Relaxed surfaces of MnFe2Ge2 (Pmma)

Miller indices refer to the conventional cell with roughly a = 5.0 Å, b = 3.9 Å, c = 6.8 Å. A slab's termination, or an adsorbate's site, needn't be the most stable one. Unless it was free, the lattice is the bulk crystal's, which may come from another functional.

A (001) slab with H added as an adsorbate (16 Fe, 16 Ge, 1 H and 8 Mn atoms, net moment 0.1 μB), relaxed in RPBE with the first 28 atoms held:
41
Lattice="5.1259 0 0 0 7.9923 0 0 0 26.6834" pbc="T T F"
Ge 1.281 3.961 6.133
Ge 1.281 7.957 6.133
Fe 0.031 1.958 6.779
Fe 2.532 1.958 6.779
Fe 0.031 5.954 6.779
Fe 2.532 5.954 6.779
Ge 3.844 3.962 7.412
Ge 3.844 7.958 7.412
Ge 1.281 2.068 8.903
Ge 1.281 6.064 8.903
Fe 3.844 1.961 8.959
Fe 3.844 5.957 8.959
Mn 0 0.031 10.164
Mn 2.563 0.031 10.164
Mn 0 4.028 10.164
Mn 2.563 4.028 10.164
Fe 1.281 1.961 11.369
Ge 3.844 2.068 11.425
Fe 1.281 5.957 11.369
Ge 3.844 6.064 11.425
Ge 1.281 3.968 12.759
Ge 1.281 7.964 12.759
Fe 0 1.962 13.598
Fe 2.563 1.962 13.598
Fe 0 5.958 13.598
Fe 2.563 5.958 13.598
Ge 3.844 3.968 14.438
Ge 3.844 7.964 14.438
Fe 3.844 1.952 15.811
Ge 1.281 2.053 15.761
Ge 1.281 6.043 15.767
Fe 3.844 5.975 15.817
Mn 2.585 0.025 17.127
Mn 5.104 0.025 17.127
Mn 2.571 4.016 17.062
Mn 5.118 4.016 17.062
Fe 1.281 1.995 18.239
Fe 1.281 5.919 18.224
Ge 3.844 2.079 18.324
Ge 3.844 5.956 18.328
H 1.281 0.166 18.394

A (001) slab (16 Fe, 16 Ge and 8 Mn atoms), relaxed in RPBE with the first 28 atoms held:
40
Lattice="5.1259 0 0 0 7.9923 0 0 0 26.6834" pbc="T T F"
Ge 1.281 3.961 6.133
Ge 1.281 7.957 6.133
Fe 0.031 1.958 6.779
Fe 2.532 1.958 6.779
Fe 0.031 5.954 6.779
Fe 2.532 5.954 6.779
Ge 3.844 3.962 7.412
Ge 3.844 7.958 7.412
Ge 1.281 2.068 8.903
Ge 1.281 6.064 8.903
Fe 3.844 1.961 8.959
Fe 3.844 5.957 8.959
Mn 0 0.031 10.164
Mn 2.563 0.031 10.164
Mn 0 4.028 10.164
Mn 2.563 4.028 10.164
Fe 1.281 1.961 11.369
Ge 3.844 2.068 11.425
Fe 1.281 5.957 11.369
Ge 3.844 6.064 11.425
Ge 1.281 3.968 12.759
Ge 1.281 7.964 12.759
Fe 0 1.962 13.598
Fe 2.563 1.962 13.598
Fe 0 5.958 13.598
Fe 2.563 5.958 13.598
Ge 3.844 3.968 14.438
Ge 3.844 7.964 14.438
Ge 1.281 2.046 15.772
Fe 3.844 1.967 15.807
Ge 1.281 6.041 15.772
Fe 3.844 5.962 15.807
Mn 2.577 0.029 17.09
Mn 5.112 0.029 17.09
Mn 2.577 4.026 17.089
Mn 5.112 4.026 17.089
Fe 1.281 1.967 18.234
Fe 1.281 5.961 18.232
Ge 3.844 2.03 18.335
Ge 3.844 6.025 18.335

A (001) slab with OH added as an adsorbate (16 Fe, 16 Ge, 1 H, 8 Mn and 1 O atoms, net moment 0.1 μB), relaxed in RPBE with the first 28 atoms held:
42
Lattice="5.1259 0 0 0 7.9923 0 0 0 26.6834" pbc="T T F"
Ge 3.844 2.031 5.848
Ge 3.844 6.027 5.848
Fe 1.281 1.967 5.95
Fe 1.281 5.963 5.95
Mn 2.577 0.03 7.094
Mn 5.112 0.03 7.094
Mn 2.577 4.026 7.094
Mn 5.112 4.026 7.094
Ge 1.281 2.047 8.411
Fe 3.844 1.966 8.375
Ge 1.281 6.043 8.411
Fe 3.844 5.963 8.375
Ge 3.844 3.968 9.745
Ge 3.844 7.964 9.745
Fe 0 1.962 10.585
Fe 2.563 1.962 10.585
Fe 0 5.958 10.585
Fe 2.563 5.958 10.585
Ge 1.281 3.968 11.425
Ge 1.281 7.964 11.425
Fe 1.281 1.961 12.814
Ge 3.844 2.068 12.759
Fe 1.281 5.957 12.814
Ge 3.844 6.064 12.759
Mn 0 0.031 14.019
Mn 2.563 0.031 14.019
Mn 0 4.028 14.019
Mn 2.563 4.028 14.019
Fe 3.844 1.952 15.197
Fe 3.842 5.957 15.173
Ge 1.28 6.076 15.236
Ge 1.282 2.056 15.347
Ge 3.846 3.962 16.627
Ge 3.847 7.959 16.619
Fe 0.024 5.958 17.346
Fe 2.543 5.959 17.343
Fe 0 1.954 17.553
Fe 2.562 1.954 17.554
Ge 1.281 4 18.006
Ge 1.28 7.919 18.037
O 3.846 2.014 19.093
H 3.846 1.214 19.643

A (001) slab with OH added as an adsorbate (16 Fe, 16 Ge, 1 H, 8 Mn and 1 O atoms, net moment 0.1 μB), relaxed in RPBE with the first 28 atoms held:
42
Lattice="5.1259 0 0 0 7.9923 0 0 0 26.6834" pbc="T T F"
Ge 1.281 3.961 6.133
Ge 1.281 7.957 6.133
Fe 0.031 1.958 6.779
Fe 2.532 1.958 6.779
Fe 0.031 5.954 6.779
Fe 2.532 5.954 6.779
Ge 3.844 3.962 7.412
Ge 3.844 7.958 7.412
Ge 1.281 2.068 8.903
Ge 1.281 6.064 8.903
Fe 3.844 1.961 8.959
Fe 3.844 5.957 8.959
Mn 0 0.031 10.164
Mn 2.563 0.031 10.164
Mn 0 4.028 10.164
Mn 2.563 4.028 10.164
Fe 1.281 1.961 11.369
Ge 3.844 2.068 11.425
Fe 1.281 5.957 11.369
Ge 3.844 6.064 11.425
Ge 1.281 3.968 12.759
Ge 1.281 7.964 12.759
Fe 0 1.962 13.598
Fe 2.563 1.962 13.598
Fe 0 5.958 13.598
Fe 2.563 5.958 13.598
Ge 3.844 3.968 14.438
Ge 3.844 7.964 14.438
Fe 3.845 1.964 15.748
Fe 3.845 5.972 15.81
Ge 1.281 6.055 15.778
Ge 1.283 2.03 15.877
Mn 2.564 0.034 17.114
Mn 5.108 0.042 17.114
Mn 2.563 4.013 17.092
Mn 5.117 4.016 17.072
Ge 3.827 2.054 18.208
Fe 1.272 5.934 18.237
Ge 3.839 5.996 18.329
Fe 1.254 1.937 18.548
O 1.247 1.523 20.31
H 0.463 1.103 20.7

A (001) slab (16 Fe, 16 Ge and 8 Mn atoms), relaxed in RPBE with the first 28 atoms held:
40
Lattice="5.1259 0 0 0 7.9923 0 0 0 26.6834" pbc="T T F"
Ge 3.844 2.031 5.848
Ge 3.844 6.027 5.848
Fe 1.281 1.967 5.95
Fe 1.281 5.963 5.95
Mn 2.577 0.03 7.094
Mn 5.112 0.03 7.094
Mn 2.577 4.026 7.094
Mn 5.112 4.026 7.094
Ge 1.281 2.047 8.411
Fe 3.844 1.966 8.375
Ge 1.281 6.043 8.411
Fe 3.844 5.963 8.375
Ge 3.844 3.968 9.745
Ge 3.844 7.964 9.745
Fe 0 1.962 10.585
Fe 2.563 1.962 10.585
Fe 0 5.958 10.585
Fe 2.563 5.958 10.585
Ge 1.281 3.968 11.425
Ge 1.281 7.964 11.425
Fe 1.281 1.961 12.814
Ge 3.844 2.068 12.759
Fe 1.281 5.957 12.814
Ge 3.844 6.064 12.759
Mn 0 0.031 14.019
Mn 2.563 0.031 14.019
Mn 0 4.028 14.019
Mn 2.563 4.028 14.019
Fe 3.845 1.977 15.236
Fe 3.845 5.971 15.235
Ge 1.282 2.066 15.252
Ge 1.281 6.061 15.252
Ge 3.845 3.973 16.771
Ge 3.845 7.969 16.769
Fe 0.035 1.968 17.392
Fe 2.529 1.968 17.392
Fe 0.035 5.965 17.393
Fe 2.53 5.965 17.391
Ge 1.282 3.972 18.042
Ge 1.282 7.967 18.04

A (111) slab (32 Fe, 32 Ge and 16 Mn atoms), relaxed in r2SCAN with the first 32 atoms held:
80
Lattice="8.5203 0 0 -2.257 11.4995 0 0 0 25.711" pbc="T T F"
Ge 4.135 1.747 11.074
Ge -1.254 7.497 11.074
Ge 1.75 4.375 11.159
Ge 4.881 10.125 11.159
Mn 6.954 1.316 11.385
Mn 1.566 7.066 11.385
Fe 4.26 4.256 11.451
Fe -1.128 10.006 11.451
Ge 6.771 3.961 11.565
Ge 1.382 9.711 11.565
Ge 1.254 0.996 11.809
Ge 4.385 6.746 11.809
Fe 0.196 2.982 12.685
Fe 3.328 8.731 12.685
Mn 0 5.599 12.823
Mn 3.132 11.348 12.823
Fe 2.694 2.788 12.888
Fe 5.826 8.538 12.888
Fe 5.192 2.581 13.077
Fe -0.196 8.33 13.077
Ge 4.135 4.562 13.948
Ge -1.254 10.311 13.948
Ge 7.138 1.44 14.033
Ge 1.75 7.19 14.033
Fe 1.128 1.321 14.326
Mn 6.954 4.131 14.26
Fe 4.26 7.071 14.326
Mn 1.566 9.881 14.26
Ge 3.639 1.026 14.439
Ge 6.771 6.776 14.439
Ge 1.254 3.811 14.684
Ge 4.385 9.56 14.684
Fe 8.014 2.341 7.837
Fe 2.625 8.091 7.837
Ge 6.376 0.651 8.035
Ge 0.987 6.401 8.035
Ge 7.355 4.629 8.086
Ge 1.966 10.379 8.086
Ge 1.672 1.535 8.3
Mn 1.628 4.053 8.313
Ge 4.804 7.285 8.3
Mn 4.76 9.803 8.313
Fe 4.046 1.311 8.588
Fe -1.343 7.061 8.588
Ge 4.059 3.843 8.928
Ge -1.33 9.593 8.928
Fe 6.081 2.671 9.407
Fe 0.692 8.421 9.407
Fe -0.028 0.259 9.591
Fe 3.103 6.009 9.591
Fe 5.739 5.613 9.941
Fe 0.35 11.363 9.941
Mn 0.096 2.844 10.109
Mn 3.228 8.594 10.109
Fe -0.119 5.569 10.2
Fe 3.013 11.319 10.2
Fe 5.569 0.087 15.553
Mn 5.341 2.635 15.648
Fe 0.181 5.837 15.553
Mn -0.048 8.385 15.648
Fe 2.697 5.662 15.748
Fe 5.829 11.411 15.748
Fe 5.095 5.259 16.182
Fe -0.294 11.009 16.182
Ge 1.16 1.848 16.817
Ge 7.258 4.131 16.831
Ge 4.292 7.598 16.817
Ge 1.869 9.88 16.831
Fe 1.128 4.307 17.093
Fe 4.259 10.057 17.093
Mn 3.809 0.971 17.283
Mn 6.94 6.721 17.283
Ge 3.343 3.499 17.359
Ge 6.475 9.249 17.359
Ge 6.487 1.073 17.706
Ge 1.099 6.822 17.706
Fe 5.512 3.288 18.143
Fe 0.123 9.038 18.143
Mn 0.285 0.013 18.258
Mn 3.417 5.763 18.258

A (010) slab (16 Fe, 16 Ge and 8 Mn atoms, net moment 0.8 μB), relaxed in r2SCAN with the first 20 atoms held:
40
Lattice="5.1656 0 0 0 6.7759 0 0 0 28.4719" pbc="T T F"
Ge 3.874 1.215 11.163
Ge 1.291 5.56 11.163
Fe 1.291 1.231 11.278
Fe 0 3.388 11.288
Fe 2.583 3.388 11.288
Fe 3.874 5.545 11.278
Mn 0 0 13.207
Mn 2.583 0 13.207
Ge 1.291 2.561 13.286
Ge 3.874 4.215 13.286
Ge 3.874 1.215 15.186
Ge 1.291 5.56 15.186
Fe 1.291 1.231 15.301
Fe 0 3.388 15.311
Fe 2.583 3.388 15.311
Fe 3.874 5.545 15.301
Mn 0 0 17.23
Mn 2.583 0 17.23
Ge 1.291 2.561 17.309
Ge 3.874 4.215 17.309
Ge 3.874 1.316 7.057
Ge 1.291 5.46 7.057
Fe 1.291 1.124 7.193
Fe 3.874 5.652 7.193
Fe 0 3.388 7.386
Fe 2.583 3.388 7.386
Mn 0 0 9.157
Mn 2.583 0 9.157
Ge 1.291 2.503 9.255
Ge 3.874 4.273 9.255
Ge 3.874 1.236 19.208
Ge 1.291 5.54 19.208
Fe 1.291 1.233 19.307
Fe 3.874 5.543 19.307
Fe 0 3.388 19.368
Fe 2.583 3.388 19.368
Mn 0 0 21.196
Mn 2.583 0 21.196
Ge 1.291 2.523 21.443
Ge 3.874 4.253 21.443

A (102) slab (32 Fe, 32 Ge and 16 Mn atoms), relaxed in r2SCAN:
80
Lattice="8.0458 0 0 0 12.355 0 0 0 25.6119" pbc="T T F"
Ge 4.882 7.201 7.387
Fe 2.863 4.017 7.453
Fe 2.888 8.51 7.673
Fe 6.848 8.512 7.699
Ge 2.765 1.65 8.091
Ge 6.841 1.793 8.18
Mn 0.735 0.003 8.286
Ge 0.846 7.596 8.423
Mn 4.844 12.295 8.37
Ge 4.927 4.735 8.531
Ge 0.817 4.79 8.529
Fe 2.913 6.25 8.6
Fe 6.856 6.257 8.617
Ge 2.63 10.732 8.756
Ge 6.975 10.699 8.804
Mn 4.816 9.493 8.972
Fe 6.902 3.962 9.598
Fe 2.864 4.007 9.746
Mn 0.81 2.187 9.825
Mn 4.789 2.192 9.806
Fe 2.741 8.432 10.052
Fe 7.005 8.419 10.076
Fe 2.852 0.407 10.237
Fe 6.883 0.425 10.259
Ge 2.742 6.156 11.074
Ge 6.74 6.153 11.063
Mn 0.744 4.346 11.341
Mn 4.842 4.357 11.33
Fe 2.882 10.552 11.401
Fe 6.869 10.559 11.409
Ge 0.855 12.08 11.42
Ge 4.877 12.103 11.411
Ge 4.862 8.941 11.455
Ge 0.847 9.102 11.49
Ge 6.789 2.575 11.62
Ge 2.741 2.534 11.659
Fe 2.865 8.295 12.582
Fe 6.883 8.32 12.587
Fe 2.88 0.313 12.802
Fe 6.904 0.36 12.793
Mn 0.751 6.538 12.757
Mn 4.774 6.489 12.838
Fe 2.86 4.708 13.008
Fe 6.888 4.735 13.014
Ge 6.763 10.494 13.936
Ge 2.766 10.454 13.975
Ge 4.87 3.926 14.105
Ge 0.839 4.086 14.14
Ge 0.854 0.926 14.183
Ge 4.878 0.949 14.174
Fe 2.846 2.469 14.186
Fe 6.905 2.476 14.193
Mn 0.819 8.671 14.265
Mn 4.767 8.682 14.253
Ge 2.716 6.875 14.531
Ge 6.765 6.872 14.521
Fe 2.86 0.249 15.335
Fe 6.874 0.266 15.356
Fe 2.98 4.61 15.518
Fe 6.765 4.596 15.543
Fe 6.887 9.02 15.849
Mn 0.767 10.837 15.788
Mn 4.832 10.841 15.77
Fe 2.879 9.065 15.995
Mn 0.794 3.537 16.625
Ge 2.952 2.329 16.791
Ge 6.655 2.296 16.839
Fe 2.832 6.771 16.977
Fe 6.936 6.778 16.995
Ge 4.839 8.237 17.064
Ge 0.903 8.294 17.063
Mn 0.821 0.733 17.225
Ge 4.869 5.432 17.169
Mn 4.76 0.671 17.308
Ge 2.818 11.236 17.414
Ge 6.789 11.378 17.504
Fe 2.825 4.516 17.897
Fe 6.909 4.517 17.922
Fe 6.885 9.011 18.141
Ge 0.858 5.826 18.21

A (201) slab (40 Fe, 40 Ge and 20 Mn atoms), relaxed in r2SCAN:
100
Lattice="8.0458 0 0 0 14.503 0 0 0 26.347" pbc="T T F"
Mn 4.02 7.388 7.086
Mn 4.015 14.339 7.193
Ge 4.013 10.047 7.515
Ge 8.044 10.134 7.746
Ge 2.211 1.61 7.827
Ge 5.808 1.607 7.784
Fe 2.017 8.874 8.13
Fe 6.019 8.912 8.144
Fe 2.065 11.345 8.416
Fe 6.003 11.347 8.419
Fe 2.105 4.01 8.495
Fe 6.051 4.018 8.477
Ge 2.082 6.512 8.65
Ge 5.887 6.514 8.644
Fe 2.052 13.945 8.873
Fe 6.009 13.958 8.94
Ge 0.009 12.697 8.992
Ge 4.036 12.607 9.221
Mn 8.025 0.957 9.307
Mn 8.005 7.969 9.452
Mn 3.989 0.905 9.618
Mn 3.987 8.151 9.599
Ge 0.045 3.741 9.836
Ge 4.076 3.732 9.932
Fe 6.076 2.427 10.237
Fe 2.059 2.462 10.321
Ge 1.918 9.762 10.382
Ge 5.927 9.781 10.4
Fe 2.04 12.266 10.742
Fe 2.064 4.997 10.757
Fe 6.106 5.008 10.756
Fe 6.082 12.278 10.759
Fe 2.061 7.45 11.125
Fe 6.076 7.449 11.117
Ge 1.919 0.228 11.2
Ge 5.954 0.227 11.246
Ge 4.072 6.229 11.648
Ge 0.048 6.23 11.666
Mn 7.999 1.83 11.911
Mn 7.991 9.03 11.941
Mn 3.976 1.84 12.012
Mn 3.958 9.059 12.023
Ge 0.034 11.938 12.266
Ge 4.057 11.947 12.287
Ge 5.952 3.442 12.721
Ge 1.928 3.45 12.739
Fe 6.067 10.686 12.749
Fe 2.051 10.694 12.76
Fe 2.076 5.932 13.173
Fe 6.099 5.919 13.174
Fe 2.063 13.186 13.152
Fe 6.086 13.168 13.196
Fe 2.044 1.165 13.598
Fe 6.074 1.157 13.587
Ge 1.929 8.409 13.626
Ge 5.951 8.401 13.608
Ge 0.034 14.407 14.061
Ge 4.057 14.416 14.081
Mn 7.981 2.793 14.323
Mn 7.999 10.011 14.335
Mn 3.968 2.822 14.406
Mn 3.976 10.021 14.436
Ge 0.049 5.622 14.699
Ge 4.071 5.621 14.681
Ge 1.931 11.624 15.102
Ge 5.942 11.623 15.148
Fe 2.052 4.402 15.23
Fe 6.084 4.402 15.221
Fe 2.083 6.843 15.591
Fe 6.087 6.854 15.59
Fe 2.059 14.077 15.588
Fe 6.063 14.089 15.606
Ge 1.903 2.07 15.947
Ge 5.942 2.09 15.965
Fe 6.082 9.389 16.025
Fe 2.053 9.424 16.109
Ge 0.053 8.12 16.416
Ge 4.068 8.11 16.511
Mn 8.009 3.701 16.748
Mn 8.012 10.946 16.729
Mn 3.981 3.882 16.895
Mn 4.001 10.893 17.041
Ge 0.013 13.747 17.126
Fe 1.986 12.396 17.408
Ge 4.031 13.658 17.355
Fe 6.075 12.41 17.474
Ge 1.864 5.337 17.703
Ge 6.105 5.339 17.697
Fe 1.979 0.504 17.928
Fe 6.088 0.507 17.931
Fe 2.028 7.833 17.87
Fe 6.127 7.842 17.851
Fe 1.996 2.939 18.203
Fe 6.04 2.978 18.217
Ge 6.233 10.241 18.521
Ge 4.021 1.717 18.601
Ge 1.785 10.243 18.562
Ge 8.036 1.805 18.832
Mn 8.037 12.014 19.154
Mn 8.043 4.463 19.261

A (011) slab (24 Fe, 24 Ge and 12 Mn atoms), relaxed in r2SCAN with the first 20 atoms held:
60
Lattice="5.1656 0 0 0 15.7603 0 0 0 23.8132" pbc="T T F"
Ge 3.874 1.553 10.599
Ge 3.874 9.433 10.599
Ge 3.874 5.884 10.702
Ge 3.874 13.764 10.702
Fe 1.291 5.839 10.808
Fe 1.291 13.719 10.808
Mn 0 3.795 11.839
Mn 2.583 3.795 11.839
Mn 0 11.675 11.839
Mn 2.583 11.675 11.839
Fe 0 7.688 11.918
Fe 2.583 7.688 11.918
Fe 0 15.568 11.918
Fe 2.583 15.568 11.918
Ge 1.291 1.74 12.92
Ge 1.291 9.62 12.92
Fe 3.874 1.668 13.01
Fe 3.874 9.548 13.01
Ge 1.291 5.957 13.214
Ge 1.291 13.837 13.214
Ge 3.874 3.657 7.181
Ge 3.874 11.537 7.181
Fe 1.291 0.106 7.318
Ge 3.874 0.077 7.257
Fe 1.291 7.986 7.318
Ge 3.874 7.958 7.257
Mn 2.584 5.918 8.308
Mn 5.164 5.918 8.308
Mn 2.584 13.798 8.308
Mn 5.164 13.798 8.308
Fe 2.601 1.884 8.484
Fe 5.148 1.884 8.484
Fe 2.601 9.764 8.484
Fe 5.148 9.764 8.484
Ge 1.291 3.831 9.349
Ge 1.291 11.711 9.349
Fe 3.874 3.767 9.59
Fe 3.874 11.647 9.59
Ge 1.291 0.161 9.749
Ge 1.291 8.041 9.749
Ge 3.874 7.337 14.034
Ge 3.874 15.217 14.034
Fe 1.291 3.776 14.228
Fe 1.291 11.656 14.228
Ge 3.874 3.804 14.272
Ge 3.874 11.684 14.272
Mn 0.015 1.734 15.36
Mn 2.568 1.734 15.36
Fe 0.025 5.612 15.385
Fe 2.557 5.612 15.385
Mn 0.015 9.614 15.36
Mn 2.568 9.614 15.36
Fe 0.025 13.492 15.385
Fe 2.557 13.492 15.385
Fe 3.874 7.511 16.406
Fe 3.874 15.391 16.406
Ge 1.291 7.564 16.483
Ge 1.291 15.444 16.483
Ge 1.291 3.8 16.65
Ge 1.291 11.681 16.65

A (001) slab (16 Fe, 16 Ge and 8 Mn atoms), relaxed in r2SCAN with the first 16 atoms held:
40
Lattice="5.1656 0 0 0 8.0458 0 0 0 26.5021" pbc="T T F"
Ge 1.291 3.988 10.932
Ge 1.291 8.011 10.932
Fe 0 1.963 11.759
Fe 2.583 1.963 11.759
Fe 0 5.986 11.759
Fe 2.583 5.986 11.759
Ge 3.874 3.988 12.586
Ge 3.874 8.011 12.586
Fe 3.874 1.974 13.916
Ge 1.291 2.088 13.932
Fe 3.874 5.996 13.916
Ge 1.291 6.111 13.932
Mn 0 0.044 15.147
Mn 2.583 0.044 15.147
Mn 0 4.067 15.147
Mn 2.583 4.067 15.147
Fe 3.874 1.934 7.132
Ge 1.291 2.074 7.116
Fe 3.874 5.957 7.132
Ge 1.291 6.097 7.116
Mn 0.011 0.048 8.312
Mn 2.572 0.048 8.312
Mn 0.011 4.071 8.312
Mn 2.572 4.071 8.312
Fe 1.291 1.986 9.628
Ge 3.874 2.065 9.588
Fe 1.291 6.009 9.628
Ge 3.874 6.088 9.588
Ge 3.874 2.097 16.323
Ge 3.874 6.12 16.323
Fe 1.291 1.994 16.417
Fe 1.291 6.017 16.417
Ge 1.291 3.981 17.951
Ge 1.291 8.004 17.951
Fe 2.618 1.957 18.461
Fe 5.131 1.957 18.461
Fe 2.618 5.98 18.461
Fe 5.131 5.98 18.461
Ge 3.874 3.967 19.074
Ge 3.874 7.99 19.074

A (101) slab (24 Fe, 24 Ge and 12 Mn atoms), relaxed in r2SCAN with the first 20 atoms held:
60
Lattice="8.0458 0 0 0 8.5203 0 0 0 25.3657" pbc="T T F"
Ge 1.934 6.771 11.248
Ge 5.957 6.771 11.248
Mn 3.979 0 11.538
Mn 8.002 0 11.538
Fe 2.06 4.26 11.538
Fe 6.083 4.26 11.538
Ge 1.934 1.75 11.828
Ge 5.957 1.75 11.828
Ge 0.035 4.385 13.066
Ge 4.058 4.385 13.066
Fe 2.049 8.324 13.312
Fe 6.072 8.324 13.312
Mn 3.979 1.566 13.592
Mn 8.002 1.566 13.592
Fe 2.06 5.826 13.592
Fe 6.083 5.826 13.592
Fe 2.049 3.328 13.873
Fe 6.072 3.328 13.873
Ge 0.035 7.267 14.118
Ge 4.058 7.267 14.118
Ge 1.938 3.639 7.195
Ge 5.961 3.639 7.195
Mn 3.945 5.325 7.235
Mn 7.968 5.325 7.235
Fe 2.066 1.175 7.625
Fe 6.089 1.175 7.625
Ge 1.94 7.171 7.608
Ge 5.963 7.171 7.608
Ge 0.046 1.315 9.023
Ge 4.069 1.315 9.023
Fe 2.027 5.248 9.167
Fe 6.05 5.248 9.167
Mn 3.989 6.966 9.395
Mn 8.012 6.966 9.395
Fe 2.06 2.71 9.552
Fe 6.083 2.71 9.552
Fe 2.054 0.168 9.776
Fe 6.077 0.168 9.776
Ge 0.036 4.152 9.986
Ge 4.059 4.152 9.986
Ge 1.912 1.36 15.326
Ge 5.935 1.36 15.326
Mn 3.975 3.16 15.615
Mn 7.998 3.16 15.615
Fe 2.071 7.382 15.685
Fe 6.094 7.382 15.685
Ge 1.951 4.875 15.953
Ge 5.974 4.875 15.953
Fe 2.056 2.874 17.256
Fe 6.079 2.874 17.256
Ge 0.026 7.495 17.382
Ge 4.049 7.495 17.382
Fe 2.056 0.461 17.66
Fe 6.079 0.461 17.66
Mn 0.014 4.686 17.82
Mn 4.037 4.686 17.82
Fe 2.004 6.346 17.879
Fe 6.027 6.346 17.879
Ge 0.029 1.93 18.093
Ge 4.052 1.93 18.093

A (112) slab (40 Fe, 40 Ge and 20 Mn atoms), relaxed in r2SCAN with the first 38 atoms held:
100
Lattice="10.519 0 0 4.3648 11.5583 0 0 0 26.0412" pbc="T T F"
Ge 2.263 5.63 11.448
Ge 9.705 11.409 11.448
Mn 3.043 1.159 11.719
Mn 10.485 6.938 11.719
Fe 6.835 4.022 11.773
Fe 3.758 9.801 11.773
Ge 11.216 2.487 11.952
Ge 8.139 8.266 11.952
Fe 5.438 2.131 12.662
Fe 12.88 7.91 12.662
Fe 9.912 0.552 12.931
Ge 7.83 2.007 12.909
Mn 3.043 3.468 12.878
Ge 8.896 4.883 12.937
Fe 6.835 6.331 12.931
Ge 4.753 7.786 12.909
Mn 10.485 9.247 12.878
Ge 5.819 10.662 12.937
Fe 11.293 4.757 13.187
Fe 8.216 10.536 13.187
Ge 5.34 4.468 13.765
Ge 12.782 10.247 13.765
Mn 3.043 5.776 14.036
Mn 10.485 11.556 14.036
Fe 9.912 2.86 14.089
Fe 6.835 8.639 14.089
Ge 3.774 1.325 14.269
Ge 11.216 7.104 14.269
Fe 8.515 0.969 14.978
Fe 5.438 6.748 14.978
Ge 0.388 0.845 15.225
Mn 6.121 2.306 15.194
Fe 9.912 5.169 15.247
Ge 7.83 6.624 15.225
Mn 13.562 8.085 15.194
Fe 6.835 10.948 15.247
Ge 1.454 3.721 15.253
Ge 8.896 9.5 15.253
Ge 1.761 3.946 7.853
Ge 9.203 9.726 7.853
Ge 5.906 1.643 8.089
Ge 2.829 7.422 8.089
Fe 9.93 4.499 8.212
Fe 6.853 10.278 8.212
Mn 7.129 5.548 8.304
Mn 14.571 11.327 8.304
Fe 3.775 2.783 8.478
Fe 11.217 8.563 8.478
Fe 8.193 1.405 8.554
Fe 5.116 7.184 8.554
Ge 2.081 1.041 8.933
Ge 9.523 6.82 8.933
Fe 4.343 0.147 9.213
Fe 11.785 5.926 9.213
Fe 3.762 5.215 9.324
Fe 11.204 10.995 9.324
Mn 10.478 2.265 9.377
Mn 7.401 8.044 9.377
Ge 8.186 3.589 9.64
Ge 5.109 9.369 9.64
Fe 2.311 3.39 10.301
Fe 9.753 9.169 10.301
Ge 8.834 0.279 10.623
Fe 6.803 1.725 10.597
Ge 4.768 3.26 10.608
Ge 5.757 6.058 10.623
Fe 3.726 7.504 10.597
Ge 12.21 9.039 10.608
Mn 10.372 4.543 10.739
Mn 7.295 10.322 10.739
Fe 0.743 0.12 10.835
Fe 8.185 5.899 10.835
Fe 3.844 3.656 15.532
Fe 11.285 9.436 15.532
Ge 8.436 3.326 16.078
Ge 5.359 9.106 16.078
Mn 6.12 4.66 16.333
Mn 13.562 10.439 16.333
Fe 2.581 1.688 16.406
Fe 10.023 7.467 16.406
Ge 6.846 0.243 16.732
Ge 3.769 6.022 16.732
Fe 8.551 5.6 17.248
Fe 5.474 11.379 17.248
Fe 2.489 3.981 17.485
Ge 10.991 5.404 17.491
Fe 9.931 9.76 17.485
Ge 7.914 11.183 17.491
Mn 9.192 1.134 17.63
Ge 4.624 2.644 17.59
Mn 6.115 6.913 17.63
Ge 12.066 8.423 17.59
Fe 6.974 2.505 17.827
Fe 3.897 8.284 17.827
Ge 0.925 2.126 18.226
Ge 8.367 7.906 18.226
Mn 9.365 3.63 18.674
Mn 6.288 9.409 18.674
Ge 6.961 4.73 18.861
Ge 14.403 10.509 18.861

A (210) slab (24 Fe, 24 Ge and 12 Mn atoms), relaxed in r2SCAN with the first 20 atoms held:
60
Lattice="6.7759 0 0 0 9.5613 0 0 0 26.2355" pbc="T T F"
Ge 4.215 1.321 11.487
Fe 3.388 3.723 11.494
Ge 2.561 6.102 11.487
Fe 3.388 8.504 11.494
Mn 0 0.558 12.531
Ge 1.215 2.92 12.513
Mn 0 5.338 12.531
Ge 5.56 7.701 12.513
Fe 5.545 3.017 12.575
Fe 1.231 7.797 12.575
Fe 3.388 2.328 13.668
Ge 4.215 4.707 13.66
Fe 3.388 7.109 13.668
Ge 2.561 9.487 13.66
Ge 5.56 1.525 14.687
Fe 1.231 1.621 14.749
Mn 0 3.943 14.704
Ge 1.215 6.305 14.687
Fe 5.545 6.402 14.749
Mn 0 8.723 14.704
Ge 4.081 4.031 7.16
Ge 2.695 8.811 7.16
Fe 3.401 1.644 7.296
Fe 3.375 6.425 7.296
Mn 6.701 3.329 7.988
Mn 0.075 8.109 7.988
Ge 5.601 0.913 8.109
Ge 1.175 5.694 8.109
Fe 1.23 0.897 8.275
Fe 5.546 5.677 8.276
Ge 2.467 2.75 9.253
Ge 4.309 7.53 9.253
Fe 3.415 0.369 9.37
Fe 3.361 5.15 9.37
Mn 6.771 1.968 10.331
Ge 5.53 4.298 10.331
Mn 0.005 6.748 10.331
Ge 1.246 9.079 10.331
Fe 1.174 4.427 10.401
Fe 5.602 9.207 10.401
Ge 2.538 3.344 15.793
Ge 4.238 8.125 15.793
Fe 3.441 0.974 15.851
Fe 3.335 5.755 15.851
Ge 1.28 0.167 16.852
Mn 0.037 2.513 16.874
Ge 5.495 4.947 16.851
Mn 6.738 7.294 16.874
Fe 5.587 0.192 16.97
Fe 1.188 4.972 16.97
Fe 3.296 4.303 17.986
Fe 3.479 9.084 17.987
Ge 4.216 1.923 18.123
Ge 2.561 6.703 18.123
Fe 5.601 3.716 18.878
Fe 1.174 8.496 18.877
Ge 1.191 3.474 19.135
Ge 5.584 8.255 19.134
Mn 6.627 1.173 19.224
Mn 0.151 5.954 19.225
